Relaxed crystal structures

VCo4Ga3 (I4/mmm), relaxed in r2SCAN:
{"group": "I4/mmm", "cell": {"a": 4.069, "c": 11.347}, "sites": [["V", "2a", 0, 0, 0], ["Co", "8g", 0, 0.5, 0.1222], ["Ga", "2b", 0, 0, 0.5], ["Ga", "4e", 0, 0, 0.2473]]}
